Relaxed structures from a DFT study of an adlayer of PhEt on Mo(110)

They can include metastable forms and reference structures, such as a clean host or a free molecule. Learned potentials proposed many of the starting structures, and made any amorphous part.

A slab (C8H10Mo100), relaxed in rev-vdW-DF2 with the first 50 atoms held:
118
Lattice="13.6343 0 0 -4.5448 12.8545 0 0 0 27.5" pbc="T T F"
Mo 0 0 6
Mo 2.727 0 6
Mo 5.454 0 6
Mo 8.181 0 6
Mo 10.907 0 6
Mo -0.909 2.571 6
Mo 1.818 2.571 6
Mo 4.545 2.571 6
Mo 7.272 2.571 6
Mo 9.998 2.571 6
Mo -1.818 5.142 6
Mo 0.909 5.142 6
Mo 3.636 5.142 6
Mo 6.363 5.142 6
Mo 9.089 5.142 6
Mo -2.727 7.713 6
Mo 0 7.713 6
Mo 2.727 7.713 6
Mo 5.454 7.713 6
Mo 8.181 7.713 6
Mo -3.636 10.284 6
Mo -0.909 10.284 6
Mo 1.818 10.284 6
Mo 4.545 10.284 6
Mo 7.272 10.284 6
Mo 0.909 1.286 8.226
Mo 3.636 1.286 8.226
Mo 6.363 1.286 8.226
Mo 9.089 1.286 8.226
Mo 11.816 1.286 8.226
Mo 0 3.856 8.226
Mo 2.727 3.856 8.226
Mo 5.454 3.856 8.226
Mo 8.181 3.856 8.226
Mo 10.907 3.856 8.226
Mo -0.909 6.427 8.226
Mo 1.818 6.427 8.226
Mo 4.545 6.427 8.226
Mo 7.272 6.427 8.226
Mo 9.999 6.427 8.226
Mo -1.818 8.998 8.226
Mo 0.909 8.998 8.226
Mo 3.636 8.998 8.226
Mo 6.363 8.998 8.226
Mo 9.089 8.998 8.226
Mo -2.727 11.569 8.226
Mo 0 11.569 8.226
Mo 2.727 11.569 8.226
Mo 5.454 11.569 8.226
Mo 8.181 11.569 8.226
Mo 5.462 0.001 10.439
Mo 1.813 2.576 10.443
Mo 7.28 2.575 10.444
Mo 5.458 7.712 10.45
Mo -0.911 10.275 10.442
Mo 7.273 10.28 10.45
Mo 0.001 0.002 10.453
Mo 8.174 0.012 10.456
Mo 4.553 2.564 10.466
Mo 9.999 2.562 10.467
Mo 12.724 2.571 10.456
Mo -1.818 5.142 10.461
Mo 0.91 5.143 10.456
Mo 3.635 5.141 10.452
Mo 6.36 5.137 10.46
Mo 9.09 5.138 10.461
Mo -2.723 7.713 10.463
Mo 0.011 7.714 10.466
Mo 2.733 7.711 10.455
Mo 8.182 7.712 10.46
Mo -3.634 10.289 10.46
Mo 1.802 10.286 10.458
Mo 4.53 10.294 10.465
Mo -1.806 12.849 10.466
Mo 6.366 12.849 10.454
Mo 0.903 1.287 12.595
Mo 3.573 1.321 12.597
Mo 9.111 1.277 12.584
Mo 11.828 1.284 12.599
Mo -0.001 3.857 12.597
Mo 2.726 3.862 12.597
Mo 5.451 3.871 12.581
Mo 8.181 3.862 12.582
Mo 10.911 3.86 12.598
Mo -0.907 6.42 12.598
Mo 1.825 6.415 12.6
Mo 4.55 6.428 12.601
Mo 7.276 6.431 12.597
Mo 10.001 6.425 12.607
Mo -1.823 8.99 12.572
Mo 0.928 8.979 12.59
Mo 3.661 8.971 12.58
Mo 6.377 8.988 12.6
Mo 9.084 8.991 12.596
Mo -2.748 11.567 12.591
Mo 5.486 11.559 12.581
Mo 8.18 11.565 12.6
Mo 6.369 1.266 12.677
Mo 2.763 11.546 12.736
Mo 0.011 11.576 12.669
C 4.716 0.415 14.573
H 3.829 1.043 14.834
C 1.184 11.041 14.828
C 7.162 0.227 14.913
C 6.002 1.057 14.863
C 2.508 11.639 14.931
C -0.016 11.838 14.851
H 1.097 9.996 15.161
H -2.146 11.832 15.19
H 8.103 0.663 15.266
H 6.024 2.046 15.326
H 3.31 11.059 15.394
H -1.342 10.28 15.5
C -1.23 11.371 15.624
C -1.152 11.731 17.114
H -1.082 12.819 17.255
H -0.268 11.27 17.58
H -2.046 11.375 17.646

A slab (C8H10Mo100), relaxed in rev-vdW-DF2 with the first 50 atoms held:
118
Lattice="13.6343 0 0 -4.5448 12.8545 0 0 0 27.5" pbc="T T F"
Mo 0 0 6
Mo 2.727 0 6
Mo 5.454 0 6
Mo 8.181 0 6
Mo 10.907 0 6
Mo -0.909 2.571 6
Mo 1.818 2.571 6
Mo 4.545 2.571 6
Mo 7.272 2.571 6
Mo 9.998 2.571 6
Mo -1.818 5.142 6
Mo 0.909 5.142 6
Mo 3.636 5.142 6
Mo 6.363 5.142 6
Mo 9.089 5.142 6
Mo -2.727 7.713 6
Mo 0 7.713 6
Mo 2.727 7.713 6
Mo 5.454 7.713 6
Mo 8.181 7.713 6
Mo -3.636 10.284 6
Mo -0.909 10.284 6
Mo 1.818 10.284 6
Mo 4.545 10.284 6
Mo 7.272 10.284 6
Mo 0.909 1.286 8.226
Mo 3.636 1.286 8.226
Mo 6.363 1.286 8.226
Mo 9.089 1.286 8.226
Mo 11.816 1.286 8.226
Mo 0 3.856 8.226
Mo 2.727 3.856 8.226
Mo 5.454 3.856 8.226
Mo 8.181 3.856 8.226
Mo 10.907 3.856 8.226
Mo -0.909 6.427 8.226
Mo 1.818 6.427 8.226
Mo 4.545 6.427 8.226
Mo 7.272 6.427 8.226
Mo 9.999 6.427 8.226
Mo -1.818 8.998 8.226
Mo 0.909 8.998 8.226
Mo 3.636 8.998 8.226
Mo 6.363 8.998 8.226
Mo 9.089 8.998 8.226
Mo -2.727 11.569 8.226
Mo 0 11.569 8.226
Mo 2.727 11.569 8.226
Mo 5.454 11.569 8.226
Mo 8.181 11.569 8.226
Mo 5.462 0.001 10.439
Mo 1.813 2.576 10.443
Mo 7.28 2.575 10.444
Mo 5.458 7.712 10.45
Mo -0.911 10.275 10.442
Mo 7.273 10.28 10.45
Mo 0.001 0.002 10.453
Mo 8.174 0.012 10.456
Mo 4.553 2.564 10.466
Mo 9.999 2.562 10.467
Mo 12.724 2.571 10.456
Mo -1.818 5.142 10.461
Mo 0.91 5.143 10.456
Mo 3.635 5.14 10.452
Mo 6.36 5.137 10.46
Mo 9.09 5.138 10.461
Mo -2.723 7.713 10.463
Mo 0.011 7.714 10.466
Mo 2.733 7.711 10.455
Mo 8.182 7.712 10.46
Mo -3.634 10.289 10.46
Mo 1.802 10.286 10.458
Mo 4.53 10.294 10.465
Mo -1.806 12.849 10.467
Mo 6.367 12.849 10.454
Mo 0.904 1.286 12.595
Mo 3.573 1.321 12.598
Mo 9.111 1.277 12.584
Mo 11.829 1.284 12.599
Mo -0.001 3.857 12.597
Mo 2.726 3.862 12.597
Mo 5.452 3.871 12.581
Mo 8.182 3.862 12.582
Mo 10.911 3.86 12.598
Mo -0.907 6.42 12.598
Mo 1.825 6.415 12.6
Mo 4.55 6.428 12.601
Mo 7.276 6.431 12.597
Mo 10.001 6.426 12.607
Mo -1.822 8.991 12.573
Mo 0.928 8.979 12.59
Mo 3.662 8.97 12.58
Mo 6.377 8.988 12.6
Mo 9.084 8.991 12.596
Mo -2.748 11.567 12.59
Mo 5.487 11.558 12.581
Mo 8.18 11.565 12.6
Mo 6.369 1.267 12.677
Mo 2.763 11.546 12.735
Mo 0.011 11.576 12.671
C 4.72 0.416 14.575
H 3.832 1.042 14.837
C 1.192 11.043 14.826
C 7.167 0.23 14.911
C 6.006 1.059 14.863
C 2.515 11.642 14.93
C -0.01 11.837 14.852
H 1.106 9.998 15.159
H -2.135 11.838 15.217
H 8.107 0.668 15.263
H 6.027 2.048 15.325
H 3.317 11.064 15.393
H -1.334 10.281 15.507
C -1.216 11.371 15.637
C -1.114 11.72 17.129
H -1.032 12.807 17.276
H -0.227 11.248 17.578
H -2.003 11.368 17.672

A slab (C8H10Mo100), relaxed in rev-vdW-DF2 with the first 50 atoms held:
118
Lattice="13.6343 0 0 -4.5448 12.8545 0 0 0 27.5" pbc="T T F"
Mo 0 0 6
Mo 2.727 0 6
Mo 5.454 0 6
Mo 8.181 0 6
Mo 10.907 0 6
Mo -0.909 2.571 6
Mo 1.818 2.571 6
Mo 4.545 2.571 6
Mo 7.272 2.571 6
Mo 9.998 2.571 6
Mo -1.818 5.142 6
Mo 0.909 5.142 6
Mo 3.636 5.142 6
Mo 6.363 5.142 6
Mo 9.089 5.142 6
Mo -2.727 7.713 6
Mo 0 7.713 6
Mo 2.727 7.713 6
Mo 5.454 7.713 6
Mo 8.181 7.713 6
Mo -3.636 10.284 6
Mo -0.909 10.284 6
Mo 1.818 10.284 6
Mo 4.545 10.284 6
Mo 7.272 10.284 6
Mo 0.909 1.286 8.226
Mo 3.636 1.286 8.226
Mo 6.363 1.286 8.226
Mo 9.089 1.286 8.226
Mo 11.816 1.286 8.226
Mo 0 3.856 8.226
Mo 2.727 3.856 8.226
Mo 5.454 3.856 8.226
Mo 8.181 3.856 8.226
Mo 10.907 3.856 8.226
Mo -0.909 6.427 8.226
Mo 1.818 6.427 8.226
Mo 4.545 6.427 8.226
Mo 7.272 6.427 8.226
Mo 9.999 6.427 8.226
Mo -1.818 8.998 8.226
Mo 0.909 8.998 8.226
Mo 3.636 8.998 8.226
Mo 6.363 8.998 8.226
Mo 9.089 8.998 8.226
Mo -2.727 11.569 8.226
Mo 0 11.569 8.226
Mo 2.727 11.569 8.226
Mo 5.454 11.569 8.226
Mo 8.181 11.569 8.226
Mo 7.276 2.568 10.438
Mo 3.631 5.145 10.445
Mo 9.097 5.146 10.443
Mo 7.275 10.284 10.45
Mo 0.908 12.846 10.443
Mo -4.543 12.851 10.45
Mo 2.73 0.004 10.458
Mo 8.164 0 10.451
Mo 10.891 0.012 10.467
Mo -0.905 2.565 10.457
Mo 1.819 2.572 10.452
Mo 4.555 2.567 10.466
Mo 9.993 2.587 10.451
Mo -1.815 5.133 10.467
Mo 0.909 5.141 10.458
Mo 6.37 5.134 10.466
Mo -2.726 7.709 10.461
Mo 0 7.713 10.461
Mo 2.728 7.713 10.458
Mo 5.452 7.711 10.452
Mo 8.177 7.708 10.458
Mo -3.634 10.282 10.459
Mo -0.905 10.284 10.461
Mo 1.827 10.284 10.467
Mo 4.552 10.282 10.457
Mo 0.911 1.28 12.6
Mo 3.618 1.28 12.582
Mo 11.851 1.269 12.583
Mo 10.929 3.844 12.585
Mo 0.013 3.854 12.601
Mo 2.725 3.853 12.597
Mo 5.401 3.893 12.606
Mo -0.905 6.429 12.598
Mo 1.818 6.427 12.597
Mo 4.547 6.43 12.597
Mo 7.27 6.447 12.582
Mo 9.999 6.434 12.579
Mo -1.815 8.996 12.607
Mo 0.908 8.993 12.598
Mo 3.642 8.987 12.601
Mo 6.369 8.998 12.6
Mo 9.095 9.004 12.597
Mo 5.481 11.542 12.583
Mo -2.73 11.562 12.597
Mo -0.006 11.566 12.58
Mo 2.746 11.553 12.585
Mo 8.197 11.557 12.598
Mo 6.378 1.289 12.673
Mo 9.118 1.267 12.729
Mo 8.181 3.842 12.672
C 6.609 3.038 14.622
C 7.641 0.795 14.818
C 9.069 2.826 14.817
C 8.987 1.367 14.908
C 6.457 1.607 14.857
H 5.726 3.66 14.892
C 7.904 3.666 14.856
H 10.018 3.268 15.155
H 3.003 12.608 15.157
H 5.55 1.221 15.325
H 7.961 4.651 15.324
H 11.031 1.014 15.484
H 5.478 12.419 15.471
C 10.023 0.637 15.744
C 9.775 0.795 17.25
H 8.79 0.394 17.532
H 9.804 1.855 17.544
H 10.54 0.258 17.828

A slab (C8H10Mo100), relaxed in rev-vdW-DF2 with the first 50 atoms held:
118
Lattice="13.6343 0 0 -4.5448 12.8545 0 0 0 27.5" pbc="T T F"
Mo 0 0 6
Mo 2.727 0 6
Mo 5.454 0 6
Mo 8.181 0 6
Mo 10.907 0 6
Mo -0.909 2.571 6
Mo 1.818 2.571 6
Mo 4.545 2.571 6
Mo 7.272 2.571 6
Mo 9.998 2.571 6
Mo -1.818 5.142 6
Mo 0.909 5.142 6
Mo 3.636 5.142 6
Mo 6.363 5.142 6
Mo 9.089 5.142 6
Mo -2.727 7.713 6
Mo 0 7.713 6
Mo 2.727 7.713 6
Mo 5.454 7.713 6
Mo 8.181 7.713 6
Mo -3.636 10.284 6
Mo -0.909 10.284 6
Mo 1.818 10.284 6
Mo 4.545 10.284 6
Mo 7.272 10.284 6
Mo 0.909 1.286 8.226
Mo 3.636 1.286 8.226
Mo 6.363 1.286 8.226
Mo 9.089 1.286 8.226
Mo 11.816 1.286 8.226
Mo 0 3.856 8.226
Mo 2.727 3.856 8.226
Mo 5.454 3.856 8.226
Mo 8.181 3.856 8.226
Mo 10.907 3.856 8.226
Mo -0.909 6.427 8.226
Mo 1.818 6.427 8.226
Mo 4.545 6.427 8.226
Mo 7.272 6.427 8.226
Mo 9.999 6.427 8.226
Mo -1.818 8.998 8.226
Mo 0.909 8.998 8.226
Mo 3.636 8.998 8.226
Mo 6.363 8.998 8.226
Mo 9.089 8.998 8.226
Mo -2.727 11.569 8.226
Mo 0 11.569 8.226
Mo 2.727 11.569 8.226
Mo 5.454 11.569 8.226
Mo 8.181 11.569 8.226
Mo 4.538 2.574 10.443
Mo 10.006 2.575 10.442
Mo 8.185 7.713 10.45
Mo -3.634 10.28 10.45
Mo 1.817 10.275 10.444
Mo 3.638 12.847 10.439
Mo 2.728 0.002 10.452
Mo 10.9 0.014 10.458
Mo -0.906 2.561 10.466
Mo 1.817 2.57 10.456
Mo 7.28 2.562 10.467
Mo -1.817 5.138 10.463
Mo 0.909 5.142 10.461
Mo 3.636 5.143 10.456
Mo 6.362 5.14 10.453
Mo 9.085 5.138 10.46
Mo -2.726 7.711 10.46
Mo 0.003 7.713 10.461
Mo 2.736 7.715 10.467
Mo 5.46 7.711 10.454
Mo -0.906 10.288 10.46
Mo 4.531 10.286 10.456
Mo 7.257 10.294 10.465
Mo -4.541 12.849 10.455
Mo 0.918 12.85 10.466
Mo 0.923 1.282 12.6
Mo 3.63 1.284 12.597
Mo 6.308 1.332 12.598
Mo 11.841 1.274 12.59
Mo 0.008 3.857 12.598
Mo 2.726 3.857 12.598
Mo 5.451 3.861 12.595
Mo 8.176 3.876 12.59
Mo 10.913 3.863 12.573
Mo -0.906 6.426 12.607
Mo 1.816 6.423 12.598
Mo 4.55 6.416 12.599
Mo 7.276 6.428 12.6
Mo 10.003 6.435 12.597
Mo -1.82 8.993 12.597
Mo 0.904 8.995 12.582
Mo 3.651 8.98 12.584
Mo 6.384 8.97 12.581
Mo 9.104 8.988 12.6
Mo -2.726 11.563 12.601
Mo -0.015 11.566 12.581
Mo 8.215 11.554 12.58
Mo 9.086 1.272 12.672
Mo 5.488 11.543 12.735
Mo 2.746 11.569 12.677
C 7.541 0.549 14.573
C 9.98 0.336 14.826
H 6.654 1.176 14.836
C 8.829 1.203 14.852
C 3.989 11.16 14.911
C 5.312 11.743 14.93
C 2.82 11.977 14.863
H 10.936 0.765 15.16
H 8.116 3.203 15.222
H 3.891 10.127 15.262
H 1.894 11.626 15.324
H 6.126 11.18 15.393
H 9.85 2.971 15.515
C 8.862 2.493 15.641
C 8.564 2.274 17.131
H 7.566 1.835 17.274
H 9.302 1.593 17.58
H 8.599 3.227 17.678

A slab (C16H20Mo100), relaxed in rev-vdW-DF2 with the first 50 atoms held:
136
Lattice="13.6343 0 0 -4.5448 12.8545 0 0 0 27.5" pbc="T T F"
Mo 0 0 6
Mo 2.727 0 6
Mo 5.454 0 6
Mo 8.181 0 6
Mo 10.907 0 6
Mo -0.909 2.571 6
Mo 1.818 2.571 6
Mo 4.545 2.571 6
Mo 7.272 2.571 6
Mo 9.998 2.571 6
Mo -1.818 5.142 6
Mo 0.909 5.142 6
Mo 3.636 5.142 6
Mo 6.363 5.142 6
Mo 9.089 5.142 6
Mo -2.727 7.713 6
Mo 0 7.713 6
Mo 2.727 7.713 6
Mo 5.454 7.713 6
Mo 8.181 7.713 6
Mo -3.636 10.284 6
Mo -0.909 10.284 6
Mo 1.818 10.284 6
Mo 4.545 10.284 6
Mo 7.272 10.284 6
Mo 0.909 1.286 8.226
Mo 3.636 1.286 8.226
Mo 6.363 1.286 8.226
Mo 9.089 1.286 8.226
Mo 11.816 1.286 8.226
Mo 0 3.856 8.226
Mo 2.727 3.856 8.226
Mo 5.454 3.856 8.226
Mo 8.181 3.856 8.226
Mo 10.907 3.856 8.226
Mo -0.909 6.427 8.226
Mo 1.818 6.427 8.226
Mo 4.545 6.427 8.226
Mo 7.272 6.427 8.226
Mo 9.999 6.427 8.226
Mo -1.818 8.998 8.226
Mo 0.909 8.998 8.226
Mo 3.636 8.998 8.226
Mo 6.363 8.998 8.226
Mo 9.089 8.998 8.226
Mo -2.727 11.569 8.226
Mo 0 11.569 8.226
Mo 2.727 11.569 8.226
Mo 5.454 11.569 8.226
Mo 8.181 11.569 8.226
Mo 5.457 -0.001 10.439
Mo -0.905 2.567 10.442
Mo 1.814 2.576 10.442
Mo 7.272 2.571 10.434
Mo 3.631 5.146 10.448
Mo 9.086 5.143 10.439
Mo -2.719 7.723 10.449
Mo 2.733 7.716 10.446
Mo -0.916 10.274 10.449
Mo 7.266 10.281 10.446
Mo 6.368 12.851 10.448
Mo 0.001 0.001 10.452
Mo 8.174 0.019 10.46
Mo 4.555 2.572 10.477
Mo 9.988 2.571 10.477
Mo 0.908 5.141 10.452
Mo 6.369 5.124 10.46
Mo 11.807 5.147 10.47
Mo 0.009 7.708 10.47
Mo 5.472 7.702 10.457
Mo 8.199 7.712 10.457
Mo 1.8 10.284 10.457
Mo 4.526 10.295 10.457
Mo 9.99 10.289 10.47
Mo -1.808 12.849 10.47
Mo 0.905 1.286 12.602
Mo 3.575 1.329 12.605
Mo 9.121 1.257 12.58
Mo 11.83 1.282 12.605
Mo 10.97 3.816 12.605
Mo 0.005 3.856 12.602
Mo 2.713 3.86 12.604
Mo 5.423 3.886 12.58
Mo -0.885 6.422 12.593
Mo 1.824 6.419 12.609
Mo 4.514 6.438 12.585
Mo -1.817 8.999 12.564
Mo 0.932 8.986 12.591
Mo 3.647 8.979 12.583
Mo 6.351 9.018 12.583
Mo 9.066 9.011 12.591
Mo -2.75 11.575 12.594
Mo 5.485 11.559 12.585
Mo 8.175 11.579 12.609
Mo 6.37 1.264 12.665
Mo 8.174 3.88 12.665
Mo 9.991 6.42 12.683
Mo 7.239 6.452 12.734
Mo 2.76 11.546 12.735
Mo 0.008 11.578 12.685
C 4.749 0.445 14.573
C 9.804 4.709 14.576
H 3.865 1.077 14.839
H 10.688 4.079 14.843
C 8.791 6.94 14.823
C 1.213 11.068 14.828
C 7.197 0.25 14.886
C 6.039 1.087 14.852
C 8.513 4.065 14.853
C 7.354 4.902 14.889
C 9.993 6.141 14.86
C 7.465 6.345 14.925
C 2.54 11.662 14.926
C 0.012 11.868 14.861
H 8.146 0.678 15.232
H 6.407 4.474 15.237
H 8.878 7.983 15.161
H 1.125 10.026 15.17
H 6.061 2.068 15.332
H 8.492 3.085 15.334
H -1.532 6.113 15.293
H -2.096 11.896 15.302
H 6.666 6.92 15.396
H 3.34 11.086 15.396
H -2.317 7.684 15.536
H -1.305 10.333 15.571
C 11.18 6.597 15.678
C -1.171 11.422 15.693
C 11.02 6.275 17.171
C -1.004 11.775 17.177
H 3.641 0.008 17.315
H 10.913 5.191 17.33
H 10.128 6.768 17.584
H -0.105 11.297 17.595
H -1.737 6.616 17.74
H -1.875 11.439 17.76

A slab (C16H20Mo100), relaxed in rev-vdW-DF2 with the first 50 atoms held:
136
Lattice="13.6343 0 0 -4.5448 12.8545 0 0 0 27.5" pbc="T T F"
Mo 0 0 6
Mo 2.727 0 6
Mo 5.454 0 6
Mo 8.181 0 6
Mo 10.907 0 6
Mo -0.909 2.571 6
Mo 1.818 2.571 6
Mo 4.545 2.571 6
Mo 7.272 2.571 6
Mo 9.998 2.571 6
Mo -1.818 5.142 6
Mo 0.909 5.142 6
Mo 3.636 5.142 6
Mo 6.363 5.142 6
Mo 9.089 5.142 6
Mo -2.727 7.713 6
Mo 0 7.713 6
Mo 2.727 7.713 6
Mo 5.454 7.713 6
Mo 8.181 7.713 6
Mo -3.636 10.284 6
Mo -0.909 10.284 6
Mo 1.818 10.284 6
Mo 4.545 10.284 6
Mo 7.272 10.284 6
Mo 0.909 1.286 8.226
Mo 3.636 1.286 8.226
Mo 6.363 1.286 8.226
Mo 9.089 1.286 8.226
Mo 11.816 1.286 8.226
Mo 0 3.856 8.226
Mo 2.727 3.856 8.226
Mo 5.454 3.856 8.226
Mo 8.181 3.856 8.226
Mo 10.907 3.856 8.226
Mo -0.909 6.427 8.226
Mo 1.818 6.427 8.226
Mo 4.545 6.427 8.226
Mo 7.272 6.427 8.226
Mo 9.999 6.427 8.226
Mo -1.818 8.998 8.226
Mo 0.909 8.998 8.226
Mo 3.636 8.998 8.226
Mo 6.363 8.998 8.226
Mo 9.089 8.998 8.226
Mo -2.727 11.569 8.226
Mo 0 11.569 8.226
Mo 2.727 11.569 8.226
Mo 5.454 11.569 8.226
Mo 8.181 11.569 8.226
Mo 5.458 -0.001 10.439
Mo -0.905 2.566 10.442
Mo 1.814 2.575 10.442
Mo 7.272 2.571 10.434
Mo 3.631 5.146 10.448
Mo 9.086 5.143 10.439
Mo -2.719 7.723 10.449
Mo 2.733 7.716 10.446
Mo -0.917 10.273 10.449
Mo 7.266 10.281 10.446
Mo 6.368 12.851 10.448
Mo 0.001 0.001 10.452
Mo 8.174 0.018 10.46
Mo 4.555 2.571 10.477
Mo 9.988 2.57 10.477
Mo 0.908 5.141 10.452
Mo 6.369 5.123 10.46
Mo 11.807 5.147 10.47
Mo 0.009 7.708 10.47
Mo 5.472 7.702 10.457
Mo 8.199 7.712 10.457
Mo 1.8 10.284 10.457
Mo 4.526 10.294 10.457
Mo 9.99 10.288 10.47
Mo -1.808 12.849 10.47
Mo 0.904 1.286 12.601
Mo 3.574 1.327 12.605
Mo 9.12 1.257 12.58
Mo 11.83 1.282 12.604
Mo 10.97 3.815 12.605
Mo 0.005 3.856 12.601
Mo 2.713 3.86 12.604
Mo 5.423 3.885 12.58
Mo -0.885 6.422 12.593
Mo 1.824 6.418 12.609
Mo 4.514 6.437 12.585
Mo -1.818 8.998 12.563
Mo 0.933 8.986 12.591
Mo 3.647 8.978 12.583
Mo 6.351 9.018 12.583
Mo 9.066 9.011 12.591
Mo -2.751 11.575 12.594
Mo 5.485 11.559 12.585
Mo 8.175 11.578 12.609
Mo 6.37 1.263 12.664
Mo 8.174 3.879 12.665
Mo 9.991 6.419 12.684
Mo 7.239 6.451 12.735
Mo 2.76 11.546 12.735
Mo 0.008 11.577 12.684
C 4.741 0.436 14.575
C 9.803 4.706 14.576
H 3.857 1.067 14.841
H 10.687 4.076 14.842
C 8.791 6.937 14.824
C 1.208 11.06 14.826
C 7.19 0.244 14.889
C 6.031 1.08 14.852
C 8.512 4.063 14.853
C 7.354 4.899 14.889
C 9.993 6.138 14.86
C 7.465 6.343 14.925
C 2.534 11.655 14.926
C 0.007 11.859 14.861
H 8.138 0.672 15.236
H 6.406 4.471 15.237
H 8.878 7.98 15.163
H 1.121 10.017 15.165
H 6.052 2.06 15.334
H 8.492 3.083 15.334
H -1.532 6.112 15.294
H -2.104 11.882 15.289
H 6.665 6.918 15.396
H 3.334 11.079 15.397
H -2.319 7.68 15.546
H -1.313 10.317 15.55
C 11.179 6.592 15.682
C -1.18 11.406 15.682
C 11.019 6.26 17.172
C -1.026 11.745 17.171
H 10.915 5.176 17.325
H -0.927 12.831 17.319
H 10.125 6.748 17.587
H -0.129 11.263 17.59
H -1.74 6.601 17.744
H -1.9 11.402 17.743

A slab (C16H20Mo100), relaxed in rev-vdW-DF2 with the first 50 atoms held:
136
Lattice="13.6343 0 0 -4.5448 12.8545 0 0 0 27.5" pbc="T T F"
Mo 0 0 6
Mo 2.727 0 6
Mo 5.454 0 6
Mo 8.181 0 6
Mo 10.907 0 6
Mo -0.909 2.571 6
Mo 1.818 2.571 6
Mo 4.545 2.571 6
Mo 7.272 2.571 6
Mo 9.998 2.571 6
Mo -1.818 5.142 6
Mo 0.909 5.142 6
Mo 3.636 5.142 6
Mo 6.363 5.142 6
Mo 9.089 5.142 6
Mo -2.727 7.713 6
Mo 0 7.713 6
Mo 2.727 7.713 6
Mo 5.454 7.713 6
Mo 8.181 7.713 6
Mo -3.636 10.284 6
Mo -0.909 10.284 6
Mo 1.818 10.284 6
Mo 4.545 10.284 6
Mo 7.272 10.284 6
Mo 0.909 1.286 8.226
Mo 3.636 1.286 8.226
Mo 6.363 1.286 8.226
Mo 9.089 1.286 8.226
Mo 11.816 1.286 8.226
Mo 0 3.856 8.226
Mo 2.727 3.856 8.226
Mo 5.454 3.856 8.226
Mo 8.181 3.856 8.226
Mo 10.907 3.856 8.226
Mo -0.909 6.427 8.226
Mo 1.818 6.427 8.226
Mo 4.545 6.427 8.226
Mo 7.272 6.427 8.226
Mo 9.999 6.427 8.226
Mo -1.818 8.998 8.226
Mo 0.909 8.998 8.226
Mo 3.636 8.998 8.226
Mo 6.363 8.998 8.226
Mo 9.089 8.998 8.226
Mo -2.727 11.569 8.226
Mo 0 11.569 8.226
Mo 2.727 11.569 8.226
Mo 5.454 11.569 8.226
Mo 8.181 11.569 8.226
Mo 0 0.006 10.448
Mo 5.461 0 10.439
Mo 1.811 2.575 10.44
Mo 7.281 2.577 10.442
Mo 12.718 2.576 10.45
Mo 0.916 5.137 10.446
Mo 3.631 5.146 10.442
Mo 9.093 5.143 10.441
Mo 5.464 7.708 10.444
Mo -0.916 10.267 10.446
Mo 7.264 10.282 10.438
Mo 6.373 12.847 10.443
Mo 8.177 0.015 10.464
Mo 4.556 2.569 10.474
Mo 9.985 2.569 10.474
Mo 6.371 5.126 10.469
Mo 11.809 5.152 10.465
Mo -2.722 7.714 10.454
Mo 0.013 7.706 10.473
Mo 2.737 7.712 10.451
Mo 8.193 7.707 10.463
Mo 1.802 10.285 10.459
Mo 4.53 10.292 10.462
Mo 9.992 10.289 10.464
Mo -1.808 12.851 10.468
Mo 9.123 1.226 12.564
Mo 0.912 1.28 12.607
Mo 3.562 1.312 12.604
Mo 11.838 1.273 12.59
Mo 10.932 3.844 12.646
Mo 0.019 3.854 12.587
Mo 2.718 3.859 12.606
Mo 5.396 3.864 12.563
Mo -0.851 6.43 12.566
Mo 1.836 6.417 12.611
Mo 4.536 6.429 12.591
Mo 7.257 6.444 12.647
Mo -1.814 9.002 12.567
Mo 0.941 8.989 12.591
Mo 3.655 8.976 12.587
Mo 6.369 9.005 12.59
Mo 9.072 9.049 12.562
Mo -2.749 11.581 12.585
Mo 5.49 11.55 12.587
Mo 8.175 11.576 12.612
Mo 6.36 1.258 12.665
Mo 8.177 3.847 12.7
Mo 10.007 6.443 12.719
Mo 2.76 11.548 12.739
Mo 0.003 11.572 12.685
C 4.695 0.388 14.579
H 3.801 1.005 14.844
C 9.717 3.855 14.766
C 10.543 5.059 14.757
C 7.676 5.253 14.77
C 8.507 6.455 14.754
C 1.201 11.031 14.819
C 7.148 0.239 14.901
C 5.975 1.053 14.851
C 8.287 3.957 14.917
C 9.945 6.369 14.928
C 2.517 11.648 14.929
C -0.014 11.81 14.863
H 10.18 2.929 15.123
H 11.572 4.961 15.122
H 6.648 5.354 15.132
H 8.048 7.381 15.117
H 1.13 9.985 15.152
H 8.085 0.683 15.256
H 5.966 2.035 15.329
H -2.125 11.8 15.29
H 7.749 3.165 15.438
H 3.323 11.084 15.403
H -1.911 7.409 15.522
H 10.261 8.405 15.517
H -1.314 10.241 15.525
C -1.196 11.329 15.675
C 10.648 7.402 15.78
C -1.046 11.643 17.17
C 10.466 7.144 17.281
H -0.959 12.728 17.337
H 10.872 6.16 17.562
H 9.402 7.163 17.558
H -0.145 11.164 17.582
H -1.918 11.281 17.735
H -2.647 7.909 17.876
